Relaxed structures from a DFT study of these cases:
- trichloro(cyclopentadienyl)hafnium adsorbed on a full inhibitor layer of acetylacetone (enol) (bound by Hacac → C5H7O2* + ½ H2; 2.5 per nm²) on bare Ru(0001)
- the reaction HfCpCl3 → C5H4Cl3Hf* + H* (by C-H scission; HfCpCl3 = trichloro(cyclopentadienyl)hafnium) at a full inhibitor layer of acetylacetone (enol) (bound by Hacac → C5H7O2* + ½ H2; 2.5 per nm²) on bare Ru(0001)
- the reaction [C5H6O2]H* + HfCpCl3 → [C5H6O2]Hf(C5H5)Cl2* + HCl (HfCpCl3 = trichloro(cyclopentadienyl)hafnium) at a full inhibitor layer of acetylacetone (enol) (bound by Hacac → C5H7O2* + ½ H2; 2.5 per nm²) on bare Ru(0001)
- the reaction HfCpCl3 → Hf(C5H5)Cl2* + Cl* (HfCpCl3 = trichloro(cyclopentadienyl)hafnium) at a full inhibitor layer of acetylacetone (enol) (bound by Hacac → C5H7O2* + ½ H2; 2.5 per nm²) on bare Ru(0001)
- trichloro(cyclopentadienyl)hafnium adsorbed on a full inhibitor layer of acetylacetone (enol) (bound by Hacac → C5H7O2* + ½ H2; 2.5 per nm²), less one molecule per cell, on bare Ru(0001)
- the reaction HfCpCl3 → Hf(C5H5)Cl2* + Cl* (HfCpCl3 = trichloro(cyclopentadienyl)hafnium) at a full inhibitor layer of acetylacetone (enol) (bound by Hacac → C5H7O2* + ½ H2; 2.5 per nm²), less one molecule per cell, on bare Ru(0001)

They can include metastable forms and reference structures, such as a clean host or a free molecule. Learned potentials proposed many of the starting structures, and made any amorphous part.

A slab (C25Cl3H33HfO8Ru100), relaxed in r2SCAN+rVV10 with the first 50 atoms held:
170
Lattice="13.485 0 0 -6.7425 11.6784 0 0 0 27.5" pbc="T T F"
Ru 0 1.557 6
Ru 2.697 1.557 6
Ru 5.394 1.557 6
Ru 8.091 1.557 6
Ru 10.788 1.557 6
Ru -1.349 3.893 6
Ru 1.348 3.893 6
Ru 4.045 3.893 6
Ru 6.742 3.893 6
Ru 9.439 3.893 6
Ru -2.697 6.229 6
Ru 0 6.229 6
Ru 2.697 6.229 6
Ru 5.394 6.229 6
Ru 8.091 6.229 6
Ru -4.046 8.564 6
Ru -1.349 8.564 6
Ru 1.348 8.564 6
Ru 4.045 8.564 6
Ru 6.742 8.564 6
Ru -5.394 10.9 6
Ru -2.697 10.9 6
Ru 0 10.9 6
Ru 2.697 10.9 6
Ru 5.394 10.9 6
Ru 1.348 0.779 8.126
Ru 4.045 0.779 8.126
Ru 6.742 0.779 8.126
Ru 9.439 0.779 8.126
Ru 12.136 0.779 8.126
Ru 0 3.114 8.126
Ru 2.697 3.114 8.126
Ru 5.394 3.114 8.126
Ru 8.091 3.114 8.126
Ru 10.788 3.114 8.126
Ru -1.349 5.45 8.126
Ru 1.348 5.45 8.126
Ru 4.045 5.45 8.126
Ru 6.742 5.45 8.126
Ru 9.439 5.45 8.126
Ru -2.697 7.786 8.126
Ru 0 7.786 8.126
Ru 2.697 7.786 8.126
Ru 5.394 7.786 8.126
Ru 8.091 7.786 8.126
Ru -4.046 10.121 8.126
Ru -1.349 10.121 8.126
Ru 1.348 10.121 8.126
Ru 4.045 10.121 8.126
Ru 6.742 10.121 8.126
Ru 0.012 1.553 10.249
Ru 2.695 1.563 10.246
Ru 8.088 1.56 10.246
Ru 10.788 1.568 10.246
Ru -1.342 3.891 10.226
Ru 1.357 3.895 10.238
Ru 6.761 3.886 10.247
Ru 0.002 6.244 10.248
Ru 2.688 6.229 10.235
Ru 5.388 6.239 10.243
Ru 8.101 6.245 10.247
Ru 4.046 8.549 10.244
Ru 2.692 10.889 10.241
Ru 5.401 10.895 10.244
Ru 5.402 1.549 10.257
Ru 4.028 3.9 10.251
Ru 9.44 3.895 10.254
Ru -2.695 6.225 10.254
Ru -4.044 8.561 10.259
Ru -1.325 8.56 10.276
Ru 1.346 8.575 10.262
Ru 6.737 8.556 10.281
Ru -5.39 10.897 10.26
Ru -2.688 10.897 10.267
Ru 0.016 10.885 10.262
Ru 1.333 0.781 12.308
Ru 4.032 0.816 12.293
Ru 6.751 0.798 12.279
Ru 9.477 0.784 12.287
Ru 12.127 0.765 12.269
Ru 0.003 3.119 12.272
Ru 5.439 3.099 12.254
Ru 8.09 3.089 12.289
Ru 10.815 3.141 12.293
Ru -1.309 5.429 12.304
Ru 4.061 5.428 12.339
Ru 6.714 5.429 12.27
Ru 9.406 5.411 12.344
Ru 1.389 5.475 12.279
Ru -2.677 7.746 12.299
Ru 2.671 7.758 12.283
Ru 5.326 7.769 12.342
Ru -4.017 10.117 12.291
Ru 4.05 10.124 12.287
Ru 6.729 10.125 12.305
Ru 2.726 3.088 12.362
Ru 0.022 7.772 12.363
Ru 8.058 7.82 12.429
Ru 1.356 10.146 12.365
Ru -1.334 10.151 12.358
C 3.871 11.534 14.04
C 5.39 5.168 14.132
H 6.523 5.402 14.112
H 3.861 1.052 14.211
C 3.387 2.09 14.226
H 3.989 10.411 14.218
Cl -1.246 3.808 14.273
H 6.592 10.654 14.288
O 1.325 0.953 14.424
O -2.894 7.402 14.381
C 8.095 9.046 14.381
O -4.263 9.873 14.417
O 1.547 11.134 14.418
H 11.457 0.395 14.504
C 9.334 5.405 14.536
C 9.374 6.825 14.453
O 4.994 7.481 14.49
C 9.314 0.272 14.554
C 8.202 7.642 14.591
H 5.32 4.212 14.656
Cl -1.321 10.594 14.748
C 2.094 1.913 14.85
H 4.063 2.713 14.808
H 2.056 8.034 14.788
H 10.222 4.938 14.941
H 8.407 4.987 14.909
H 0.81 5.662 14.928
C 4.813 6.257 14.893
C 6.916 9.793 14.927
H 7.336 7.156 15.022
Hf -1.12 8.177 14.963
H 6.073 9.141 15.106
H -3.67 9.59 15.183
H 7.105 0.392 15.364
C 9.222 1.46 15.364
H 0.138 1.024 15.462
H 10.121 2.051 15.478
C 1.293 7.759 15.503
C 0.636 6.51 15.578
H 4.391 8.304 15.81
O 6.941 1.188 15.926
H 7.227 10.289 15.853
C 8.09 1.86 16.007
C 1.67 2.683 15.973
C 4.188 6.007 16.149
O -0.295 1.412 16.282
H 2.297 3.492 16.319
H 7.21 3.73 16.492
H 4.065 4.979 16.461
C 0.796 8.587 16.537
C 0.513 2.401 16.647
C -0.287 6.568 16.653
O 4.036 8.288 16.737
H 1.099 9.605 16.727
Cl -2.962 8.84 16.821
C 7.994 3.065 16.869
H 8.935 3.609 16.905
H -0.964 5.783 16.955
C 3.845 7.003 17.021
C -0.165 7.845 17.26
H -0.981 3.444 17.721
H 7.701 2.774 17.881
C 0.056 3.128 17.857
H 0.678 3.997 18.061
H -0.746 8.205 18.091
C 3.251 6.764 18.357
H 2.234 7.168 18.373
H 3.22 5.703 18.592
H 0.072 2.457 18.719
H 3.823 7.294 19.121

A slab (C20H28O8Ru100), relaxed in r2SCAN+rVV10 with the first 50 atoms held:
156
Lattice="13.485 0 0 -6.7425 11.6784 0 0 0 27.5" pbc="T T F"
Ru 0 1.557 6
Ru 2.697 1.557 6
Ru 5.394 1.557 6
Ru 8.091 1.557 6
Ru 10.788 1.557 6
Ru -1.349 3.893 6
Ru 1.348 3.893 6
Ru 4.045 3.893 6
Ru 6.742 3.893 6
Ru 9.439 3.893 6
Ru -2.697 6.229 6
Ru 0 6.229 6
Ru 2.697 6.229 6
Ru 5.394 6.229 6
Ru 8.091 6.229 6
Ru -4.046 8.564 6
Ru -1.349 8.564 6
Ru 1.348 8.564 6
Ru 4.045 8.564 6
Ru 6.742 8.564 6
Ru -5.394 10.9 6
Ru -2.697 10.9 6
Ru 0 10.9 6
Ru 2.697 10.9 6
Ru 5.394 10.9 6
Ru 1.348 0.779 8.126
Ru 4.045 0.779 8.126
Ru 6.742 0.779 8.126
Ru 9.439 0.779 8.126
Ru 12.136 0.779 8.126
Ru 0 3.114 8.126
Ru 2.697 3.114 8.126
Ru 5.394 3.114 8.126
Ru 8.091 3.114 8.126
Ru 10.788 3.114 8.126
Ru -1.349 5.45 8.126
Ru 1.348 5.45 8.126
Ru 4.045 5.45 8.126
Ru 6.742 5.45 8.126
Ru 9.439 5.45 8.126
Ru -2.697 7.786 8.126
Ru 0 7.786 8.126
Ru 2.697 7.786 8.126
Ru 5.394 7.786 8.126
Ru 8.091 7.786 8.126
Ru -4.046 10.121 8.126
Ru -1.349 10.121 8.126
Ru 1.348 10.121 8.126
Ru 4.045 10.121 8.126
Ru 6.742 10.121 8.126
Ru 5.398 1.548 10.247
Ru 2.691 1.563 10.245
Ru 8.077 1.554 10.247
Ru -1.352 3.884 10.249
Ru 1.335 3.887 10.232
Ru 4.041 3.899 10.24
Ru 6.757 3.876 10.25
Ru 0.002 6.22 10.245
Ru 2.699 6.217 10.245
Ru 5.394 6.242 10.236
Ru -4.036 8.558 10.243
Ru -2.692 10.903 10.241
Ru 2.698 10.904 10.24
Ru 0.009 1.562 10.26
Ru 10.784 1.554 10.261
Ru 9.435 3.89 10.271
Ru -2.704 6.224 10.253
Ru 8.101 6.236 10.263
Ru 1.355 8.547 10.255
Ru -1.342 8.56 10.254
Ru 4.04 8.558 10.26
Ru 6.749 8.57 10.275
Ru -5.397 10.907 10.262
Ru 0.01 10.911 10.255
Ru 5.396 10.898 10.265
Ru 1.407 0.795 12.298
Ru 4.071 0.787 12.262
Ru 9.472 0.766 12.336
Ru 12.143 0.77 12.304
Ru 2.727 3.145 12.31
Ru 5.42 3.097 12.262
Ru 8.075 3.121 12.296
Ru 10.768 3.124 12.286
Ru 4.137 5.426 12.311
Ru 6.745 5.413 12.286
Ru -1.306 5.471 12.273
Ru 1.31 5.461 12.271
Ru 0.011 7.726 12.266
Ru -2.646 7.762 12.308
Ru 5.384 7.812 12.305
Ru 8.088 7.788 12.343
Ru -4.013 10.144 12.279
Ru -1.331 10.111 12.283
Ru 1.387 10.073 12.266
Ru 4.04 10.118 12.269
Ru 6.739 10.127 12.341
Ru 9.45 5.426 12.361
Ru 2.669 7.729 12.36
Ru 6.681 0.797 12.505
Ru -0.082 3.145 12.477
H 6.234 10.351 14.21
C 5.047 5.363 14.286
O 1.404 10.165 14.341
O 1.508 1.047 14.404
C 1.551 2.38 14.444
H 6.147 5.435 14.414
C 4.428 6.659 14.394
C -4.006 7.067 14.434
O 5.222 7.729 14.412
O -2.87 7.773 14.42
C -5.304 9.192 14.388
O -4.1 9.88 14.434
O -1.054 10.313 14.442
C 1.562 11.483 14.434
C 5.816 0.043 14.51
C 9.615 0.361 14.472
H -0.021 0.828 14.539
O 12.483 1.085 14.483
C -0.949 2.498 14.458
C 2.771 3.111 14.47
C 9.544 5.644 14.525
C 8.228 7.773 14.502
H -3.378 9.117 14.529
H -0.083 9.991 14.492
C 7.123 0.605 14.616
C 0.325 3.111 14.595
H 10.443 3.153 14.651
H 2.351 6.048 14.73
C 3.029 6.893 14.717
H 3.645 2.593 14.823
H 3.651 11.333 14.752
H 3.72 0.485 14.934
H 2.661 4.108 14.883
H 4.645 4.537 14.858
H -2.993 5.316 14.918
H 7.36 7.276 14.914
C 7.032 9.972 14.93
H 9.692 1.311 14.985
H 0.378 4.101 15.033
H 8.679 5.155 14.97
H 7.23 1.571 15.095
C 11.39 3.101 15.206
H 4.333 8.715 15.282
C 4.719 0.592 15.362
H -6.066 10.848 15.443
H -1.822 4.109 15.508
H 0.538 7.717 15.473
C 2.652 7.977 15.499
H 4.924 1.634 15.597
H 6.449 9.348 15.606
O 3.496 8.945 15.796
H 11.215 2.503 16.107
C 1.326 8.028 16.165
H 4.725 0.024 16.301
H 1.12 9.028 16.538
H 1.322 7.329 17.007

A slab (C25Cl3H33HfO8Ru100), relaxed in r2SCAN+rVV10 with the first 50 atoms held:
170
Lattice="13.485 0 0 -6.7425 11.6784 0 0 0 27.5" pbc="T T F"
Ru 0 1.557 6
Ru 2.697 1.557 6
Ru 5.394 1.557 6
Ru 8.091 1.557 6
Ru 10.788 1.557 6
Ru -1.349 3.893 6
Ru 1.348 3.893 6
Ru 4.045 3.893 6
Ru 6.742 3.893 6
Ru 9.439 3.893 6
Ru -2.697 6.229 6
Ru 0 6.229 6
Ru 2.697 6.229 6
Ru 5.394 6.229 6
Ru 8.091 6.229 6
Ru -4.046 8.564 6
Ru -1.349 8.564 6
Ru 1.348 8.564 6
Ru 4.045 8.564 6
Ru 6.742 8.564 6
Ru -5.394 10.9 6
Ru -2.697 10.9 6
Ru 0 10.9 6
Ru 2.697 10.9 6
Ru 5.394 10.9 6
Ru 1.348 0.779 8.126
Ru 4.045 0.779 8.126
Ru 6.742 0.779 8.126
Ru 9.439 0.779 8.126
Ru 12.136 0.779 8.126
Ru 0 3.114 8.126
Ru 2.697 3.114 8.126
Ru 5.394 3.114 8.126
Ru 8.091 3.114 8.126
Ru 10.788 3.114 8.126
Ru -1.349 5.45 8.126
Ru 1.348 5.45 8.126
Ru 4.045 5.45 8.126
Ru 6.742 5.45 8.126
Ru 9.439 5.45 8.126
Ru -2.697 7.786 8.126
Ru 0 7.786 8.126
Ru 2.697 7.786 8.126
Ru 5.394 7.786 8.126
Ru 8.091 7.786 8.126
Ru -4.046 10.121 8.126
Ru -1.349 10.121 8.126
Ru 1.348 10.121 8.126
Ru 4.045 10.121 8.126
Ru 6.742 10.121 8.126
Ru 2.678 1.563 10.244
Ru 5.402 1.559 10.215
Ru 8.096 1.562 10.249
Ru 10.793 1.551 10.249
Ru -1.34 3.889 10.245
Ru -2.71 6.227 10.242
Ru 2.708 6.21 10.247
Ru 5.403 6.227 10.25
Ru 8.086 6.241 10.248
Ru -1.35 8.577 10.236
Ru 1.349 8.56 10.231
Ru -2.699 10.889 10.227
Ru -0.006 10.904 10.228
Ru 2.711 10.895 10.249
Ru 0 1.55 10.28
Ru 1.355 3.897 10.266
Ru 4.029 3.898 10.259
Ru 6.745 3.898 10.255
Ru 9.435 3.907 10.266
Ru 0.015 6.215 10.26
Ru -4.053 8.556 10.254
Ru 4.058 8.564 10.268
Ru 6.751 8.564 10.278
Ru -5.407 10.904 10.26
Ru 5.404 10.908 10.264
Ru 4.045 0.799 12.24
Ru 5.413 3.124 12.246
Ru -0.007 7.778 12.242
Ru 9.405 0.745 12.265
Ru 6.73 0.799 12.3
Ru 2.742 3.043 12.332
Ru 0.024 3.111 12.312
Ru 8.078 3.123 12.328
Ru 10.774 3.12 12.27
Ru 6.759 5.436 12.285
Ru 9.496 5.448 12.329
Ru -1.337 5.453 12.26
Ru -2.634 7.793 12.265
Ru 2.684 7.79 12.265
Ru 5.4 7.763 12.319
Ru -4.016 10.116 12.282
Ru 1.331 10.123 12.263
Ru 4.053 10.098 12.344
Ru 6.75 10.11 12.293
Ru -1.302 10.155 12.319
Ru 1.365 0.748 12.352
Ru 12.149 0.795 12.404
Ru 4.091 5.391 12.447
Ru 1.311 5.47 12.371
Ru 8.099 7.833 12.47
H 6.328 1.183 13.863
H 4.145 0.97 14.051
C 3.595 2.007 14.112
H 1.275 9.139 14.095
H 0.469 3.031 14.284
C -0.729 10.184 14.314
O 9.455 0.538 14.356
C 11.941 2.051 14.397
O 10.788 2.82 14.408
C 10.143 5.52 14.416
C 2.332 6.322 14.433
C -3.582 6.92 14.434
O 2.593 7.626 14.359
O -2.552 7.751 14.359
O -4.031 9.75 14.438
C 3.888 11.565 14.438
O 1.599 0.815 14.535
C 3.475 5.444 14.542
C 0.999 5.856 14.537
C 4.808 5.928 14.453
O 5.03 7.326 14.478
H 4.078 7.699 14.532
C 8.356 8.873 14.47
H -3.219 9.141 14.519
C 3.909 10.156 14.532
C 11.848 0.652 14.558
H 9.996 2.267 14.623
H 4.348 2.591 14.648
H -2.296 5.274 14.618
H 6.864 5.255 14.562
C 8.582 7.48 14.587
H 6.835 10.366 14.605
C 0.566 9.712 14.708
Cl 8.009 2.966 14.775
H 0.256 6.609 14.8
C -0.424 2.874 14.941
H 9.449 4.876 14.944
H 3.005 9.704 14.903
C 2.495 1.63 14.982
H 3.308 4.464 14.968
H 0.879 4.91 15.045
H 4.808 9.744 14.964
H 12.668 0.165 15.057
C 5.917 5.203 15.122
H 7.827 6.882 15.075
H -0.822 3.844 15.222
C 7.203 9.496 15.165
H 5.693 4.147 15.255
H 6.407 8.769 15.285
Hf 7.436 0.433 15.375
C -1.333 10.611 15.527
H -2.296 11.089 15.623
H 0.006 2.403 15.824
H 0.959 0.348 15.996
H 6.108 5.643 16.109
C 0.71 9.762 16.124
H 7.522 9.855 16.149
C 2.485 2.054 16.344
C -0.478 10.316 16.626
Cl 5.84 1.735 16.703
H 3.242 2.752 16.668
H 1.562 9.435 16.699
O 0.858 0.477 16.978
Cl 9.038 0.659 17.209
C 1.711 1.448 17.295
H -0.686 10.532 17.663
C 1.76 1.762 18.741
H 2.479 2.55 18.95
H 0.769 2.066 19.087
H 2.032 0.866 19.303

A slab (C25Cl3H33HfO8Ru100), relaxed in r2SCAN+rVV10 with the first 50 atoms held:
170
Lattice="13.485 0 0 -6.7425 11.6784 0 0 0 27.5" pbc="T T F"
Ru 0 1.557 6
Ru 2.697 1.557 6
Ru 5.394 1.557 6
Ru 8.091 1.557 6
Ru 10.788 1.557 6
Ru -1.349 3.893 6
Ru 1.348 3.893 6
Ru 4.045 3.893 6
Ru 6.742 3.893 6
Ru 9.439 3.893 6
Ru -2.697 6.229 6
Ru 0 6.229 6
Ru 2.697 6.229 6
Ru 5.394 6.229 6
Ru 8.091 6.229 6
Ru -4.046 8.564 6
Ru -1.349 8.564 6
Ru 1.348 8.564 6
Ru 4.045 8.564 6
Ru 6.742 8.564 6
Ru -5.394 10.9 6
Ru -2.697 10.9 6
Ru 0 10.9 6
Ru 2.697 10.9 6
Ru 5.394 10.9 6
Ru 1.348 0.779 8.126
Ru 4.045 0.779 8.126
Ru 6.742 0.779 8.126
Ru 9.439 0.779 8.126
Ru 12.136 0.779 8.126
Ru 0 3.114 8.126
Ru 2.697 3.114 8.126
Ru 5.394 3.114 8.126
Ru 8.091 3.114 8.126
Ru 10.788 3.114 8.126
Ru -1.349 5.45 8.126
Ru 1.348 5.45 8.126
Ru 4.045 5.45 8.126
Ru 6.742 5.45 8.126
Ru 9.439 5.45 8.126
Ru -2.697 7.786 8.126
Ru 0 7.786 8.126
Ru 2.697 7.786 8.126
Ru 5.394 7.786 8.126
Ru 8.091 7.786 8.126
Ru -4.046 10.121 8.126
Ru -1.349 10.121 8.126
Ru 1.348 10.121 8.126
Ru 4.045 10.121 8.126
Ru 6.742 10.121 8.126
Ru 2.678 1.563 10.244
Ru 5.401 1.56 10.215
Ru 8.096 1.563 10.249
Ru 10.793 1.551 10.249
Ru -1.34 3.889 10.245
Ru -2.71 6.227 10.242
Ru 2.708 6.21 10.246
Ru 5.402 6.227 10.249
Ru 8.086 6.24 10.247
Ru -1.35 8.577 10.236
Ru 1.349 8.56 10.23
Ru -2.699 10.889 10.227
Ru -0.006 10.904 10.228
Ru 2.711 10.895 10.248
Ru 0 1.551 10.279
Ru 1.355 3.897 10.265
Ru 4.029 3.899 10.259
Ru 6.745 3.899 10.255
Ru 9.435 3.907 10.267
Ru 0.015 6.215 10.26
Ru -4.053 8.556 10.254
Ru 4.058 8.564 10.269
Ru 6.751 8.565 10.277
Ru -5.407 10.904 10.26
Ru 5.404 10.908 10.263
Ru 4.045 0.8 12.24
Ru 5.412 3.125 12.247
Ru -0.007 7.779 12.242
Ru 9.405 0.745 12.265
Ru 6.729 0.799 12.301
Ru 2.741 3.044 12.332
Ru 0.025 3.112 12.31
Ru 8.078 3.124 12.329
Ru 10.773 3.121 12.27
Ru 6.758 5.436 12.285
Ru 9.496 5.45 12.329
Ru -1.337 5.453 12.26
Ru -2.635 7.794 12.264
Ru 2.685 7.79 12.265
Ru 5.399 7.764 12.318
Ru -4.017 10.116 12.283
Ru 1.331 10.123 12.263
Ru 4.054 10.099 12.343
Ru 6.75 10.11 12.292
Ru -1.303 10.155 12.318
Ru 1.364 0.748 12.352
Ru 12.149 0.796 12.401
Ru 4.091 5.392 12.447
Ru 1.311 5.469 12.37
Ru 8.098 7.835 12.471
H 6.326 1.184 13.863
H 4.144 0.971 14.05
C 3.595 2.008 14.112
H 1.275 9.14 14.096
H 0.467 3.029 14.285
C -0.729 10.184 14.312
O 9.455 0.537 14.357
C 11.94 2.05 14.399
O 10.787 2.818 14.409
C 10.142 5.518 14.419
C 2.331 6.322 14.434
C -3.582 6.917 14.434
O 2.592 7.626 14.359
O -2.552 7.749 14.358
O -4.031 9.748 14.439
C 3.888 11.563 14.44
O 1.6 0.815 14.536
C 3.475 5.445 14.541
C 0.999 5.855 14.538
C 4.808 5.929 14.453
O 5.03 7.328 14.478
H 4.078 7.7 14.532
C 8.355 8.871 14.474
H -3.219 9.139 14.519
C 3.909 10.155 14.533
C 11.848 0.651 14.556
H 9.995 2.263 14.62
H 4.347 2.593 14.648
H -2.298 5.27 14.621
H 6.864 5.255 14.565
C 8.582 7.478 14.586
H 6.843 10.369 14.632
C 0.566 9.713 14.708
Cl 8.007 2.965 14.774
H 0.256 6.607 14.801
C -0.425 2.873 14.943
H 9.446 4.875 14.945
H 3.006 9.701 14.903
H 12.671 0.163 15.049
C 2.495 1.631 14.983
H 3.309 4.464 14.967
H 0.881 4.908 15.044
H 4.81 9.744 14.963
C 5.916 5.204 15.124
H 7.826 6.88 15.073
H -0.822 3.844 15.221
C 7.208 9.491 15.181
H 5.691 4.149 15.258
H 6.409 8.768 15.296
Hf 7.435 0.434 15.374
C -1.333 10.613 15.525
H -2.297 11.092 15.62
H 0.004 2.403 15.826
H 0.965 0.343 16
H 6.107 5.646 16.11
C 0.708 9.763 16.124
H 7.534 9.837 16.168
C 2.484 2.058 16.344
C -0.48 10.317 16.625
Cl 5.839 1.736 16.702
H 3.239 2.759 16.667
H 1.559 9.436 16.7
O 0.865 0.474 16.982
Cl 9.034 0.66 17.211
C 1.714 1.45 17.296
H -0.689 10.534 17.662
C 1.764 1.766 18.742
H 2.458 2.576 18.946
H 0.766 2.035 19.096
H 2.071 0.879 19.301

A slab (C25Cl2H32HfO8Ru100), relaxed in r2SCAN+rVV10 with the first 50 atoms held:
168
Lattice="13.485 0 0 -6.7425 11.6784 0 0 0 27.5" pbc="T T F"
Ru 0 1.557 6
Ru 2.697 1.557 6
Ru 5.394 1.557 6
Ru 8.091 1.557 6
Ru 10.788 1.557 6
Ru -1.349 3.893 6
Ru 1.348 3.893 6
Ru 4.045 3.893 6
Ru 6.742 3.893 6
Ru 9.439 3.893 6
Ru -2.697 6.229 6
Ru 0 6.229 6
Ru 2.697 6.229 6
Ru 5.394 6.229 6
Ru 8.091 6.229 6
Ru -4.046 8.564 6
Ru -1.349 8.564 6
Ru 1.348 8.564 6
Ru 4.045 8.564 6
Ru 6.742 8.564 6
Ru -5.394 10.9 6
Ru -2.697 10.9 6
Ru 0 10.9 6
Ru 2.697 10.9 6
Ru 5.394 10.9 6
Ru 1.348 0.779 8.126
Ru 4.045 0.779 8.126
Ru 6.742 0.779 8.126
Ru 9.439 0.779 8.126
Ru 12.136 0.779 8.126
Ru 0 3.114 8.126
Ru 2.697 3.114 8.126
Ru 5.394 3.114 8.126
Ru 8.091 3.114 8.126
Ru 10.788 3.114 8.126
Ru -1.349 5.45 8.126
Ru 1.348 5.45 8.126
Ru 4.045 5.45 8.126
Ru 6.742 5.45 8.126
Ru 9.439 5.45 8.126
Ru -2.697 7.786 8.126
Ru 0 7.786 8.126
Ru 2.697 7.786 8.126
Ru 5.394 7.786 8.126
Ru 8.091 7.786 8.126
Ru -4.046 10.121 8.126
Ru -1.349 10.121 8.126
Ru 1.348 10.121 8.126
Ru 4.045 10.121 8.126
Ru 6.742 10.121 8.126
Ru -1.345 3.893 10.247
Ru 1.355 3.892 10.237
Ru 4.04 3.906 10.249
Ru 0.005 6.228 10.247
Ru 2.71 6.234 10.234
Ru 5.392 6.233 10.24
Ru -1.351 8.566 10.249
Ru 0.013 10.909 10.24
Ru 2.713 10.9 10.223
Ru -0.003 1.548 10.257
Ru 2.691 1.547 10.264
Ru 10.786 1.546 10.255
Ru 5.388 1.56 10.254
Ru 8.101 1.551 10.259
Ru 6.753 3.899 10.256
Ru 9.438 3.895 10.254
Ru -2.711 6.225 10.253
Ru 8.091 6.235 10.252
Ru -4.052 8.553 10.254
Ru 1.366 8.562 10.266
Ru 4.034 8.553 10.277
Ru 6.739 8.557 10.271
Ru -5.399 10.902 10.257
Ru -2.703 10.909 10.258
Ru 5.377 10.903 10.254
Ru 1.333 0.784 12.33
Ru 4.021 0.818 12.329
Ru 6.698 0.775 12.285
Ru 12.13 0.762 12.287
Ru -0.011 3.092 12.269
Ru 2.705 3.121 12.273
Ru 5.405 3.124 12.266
Ru 8.098 3.113 12.315
Ru 10.837 3.098 12.274
Ru -1.327 5.438 12.268
Ru 6.736 5.449 12.277
Ru 9.472 5.415 12.35
Ru -2.657 7.766 12.292
Ru -0.008 7.796 12.255
Ru 5.365 7.773 12.3
Ru -4.029 10.106 12.287
Ru -1.344 10.122 12.263
Ru 1.314 10.096 12.317
Ru 4.05 10.104 12.293
Ru 6.682 10.128 12.3
Ru 1.282 5.44 12.351
Ru 4.1 5.419 12.41
Ru 2.693 7.786 12.377
Ru 8.053 7.803 12.417
Ru 9.491 0.802 12.461
H 6.705 10.539 14.311
O 6.753 0.643 14.376
C 3.18 4.983 14.378
C 2.022 5.884 14.364
O -2.778 7.661 14.403
C 8.2 8.921 14.398
C 0.727 10.052 14.42
C 1.017 11.452 14.425
O 1.453 0.874 14.451
C 3.832 0.932 14.505
C 9.37 1.711 14.458
O 8.278 2.622 14.497
H 5.369 3.414 14.548
C 0.687 5.383 14.455
C 9.786 5.466 14.52
C -3.86 6.878 14.463
O 2.283 7.229 14.535
H -3.378 9.015 14.544
O -4.132 9.714 14.45
C 9.095 0.313 14.555
H 7.475 2.008 14.574
H 11.054 3.098 14.619
H 2.954 3.93 14.58
C 4.528 5.422 14.635
C 8.329 7.514 14.561
H -2.787 11.522 14.557
H -0.311 9.813 14.674
H 0.55 4.373 14.831
H 6.569 4.721 14.754
H -2.706 5.161 14.842
H -0.062 6.093 14.796
H 1.436 9.367 14.867
C 7.006 9.639 14.906
C 2.537 1.275 15.047
H 4.652 1.4 15.042
C 5.557 4.394 15.022
H 8.979 4.892 14.965
H 7.501 6.958 14.991
H 6.171 8.949 14.965
H 3.116 11.355 14.98
C 10.577 2.26 15.149
O 4.76 6.628 15.214
H 0.333 1.539 15.318
H 11.33 1.481 15.251
H 4.399 9.824 15.45
H 7.222 10.078 15.888
O 0.045 2.074 16.123
H 10.301 2.629 16.144
H 5.531 4.245 16.108
C 2.397 2.035 16.242
C 4.176 9.452 16.441
Hf 3.224 7.193 16.497
C 1.169 2.404 16.742
H 3.285 2.336 16.78
H 2.065 10.107 16.776
H 6.034 8.344 17.019
C 2.945 9.593 17.128
Cl 0.899 6.932 17.233
C 5.04 8.681 17.263
H 0.689 4.226 17.699
Cl 3.799 5.275 17.843
C 0.969 3.202 17.971
C 4.344 8.36 18.447
C 3.053 8.916 18.363
H 0.15 2.779 18.554
H 1.876 3.256 18.565
H 2.262 8.801 19.086
H 4.719 7.748 19.251
